Relaxed structures from a DFT study of the reaction AlCl3(g) → AlCl2* + Cl* (dissociative adsorption) at two bonded surface atoms (bare Si and bare Si) on otherwise H-covered Si(110)

They can include metastable forms and reference structures, such as a clean host or a free molecule. Learned potentials proposed many of the starting structures, and made any amorphous part.

A slab (AlCl3H22Si60), relaxed in r2SCAN+rVV10 with the first 24 atoms held:
86
Lattice="11.5311 0 0 0 10.8716 0 0 0 25" pbc="T T F"
H 0 0.499 6
H 3.844 0.499 6
H 7.687 0.499 6
H 1.922 3.578 6
H 5.766 3.578 6
H 9.609 3.578 6
H 0 5.934 6
H 3.844 5.934 6
H 7.687 5.934 6
H 1.922 9.014 6
H 5.766 9.014 6
H 9.609 9.014 6
Si 0 1.359 7.217
Si 3.844 1.359 7.217
Si 7.687 1.359 7.217
Si 1.922 2.718 7.217
Si 5.766 2.718 7.217
Si 9.609 2.718 7.217
Si 0 6.795 7.217
Si 3.844 6.795 7.217
Si 7.687 6.795 7.217
Si 1.922 8.154 7.217
Si 5.766 8.154 7.217
Si 9.609 8.154 7.217
Si 0 0.001 9.129
Si 3.846 0.006 9.14
Si 7.685 0.002 9.126
Si 1.924 4.075 9.125
Si 5.763 4.073 9.142
Si 9.608 4.076 9.128
Si 0 5.429 9.125
Si 3.844 5.434 9.13
Si 7.687 5.432 9.13
Si 1.923 9.518 9.128
Si 5.764 9.516 9.128
Si 9.609 9.519 9.126
Si 0 1.359 11.048
Si 7.688 1.362 11.044
Si 1.922 2.716 11.04
Si 9.611 2.719 11.047
Si 3.843 6.8 11.042
Si 7.693 6.802 11.041
Si 11.526 6.793 11.036
Si 1.914 8.147 11.037
Si 5.767 8.152 11.04
Si 9.614 8.158 11.039
Si 3.84 1.349 11.081
Si 5.762 2.716 11.078
Si 1.914 4.089 12.94
Si 7.693 10.851 12.94
Si 0 0.009 12.974
Si 5.774 4.141 12.979
Si 9.615 4.081 12.964
Si 11.529 5.449 12.962
Si 3.826 5.458 12.971
Si 7.712 5.462 12.971
Si 1.897 9.487 12.963
Si 5.771 9.49 12.969
Si 9.62 9.505 12.965
Si 3.829 10.813 12.982
Si 5.732 2.591 14.735
Si 7.714 1.346 14.842
Si 1.946 2.732 14.838
Si 3.807 1.294 14.893
Si 0.02 1.386 14.884
Si 9.616 2.718 14.875
Si 3.833 6.815 14.888
Si 7.695 6.81 14.891
Si 11.526 6.799 14.887
Si 1.909 8.148 14.889
Si 5.767 8.14 14.888
Si 9.613 8.155 14.889
H 1.964 3.621 16.035
H 0.03 0.516 16.098
H 7.666 0.488 16.059
H 9.584 3.583 16.092
H 3.825 5.932 16.092
H 7.701 5.913 16.087
H 11.519 5.912 16.089
H 1.907 9.046 16.085
H 5.768 9.031 16.084
H 9.62 9.042 16.091
Cl 5.531 3.401 16.782
Al 4.284 1.292 17.296
Cl 5.726 0.092 18.242
Cl 2.703 1.927 18.529
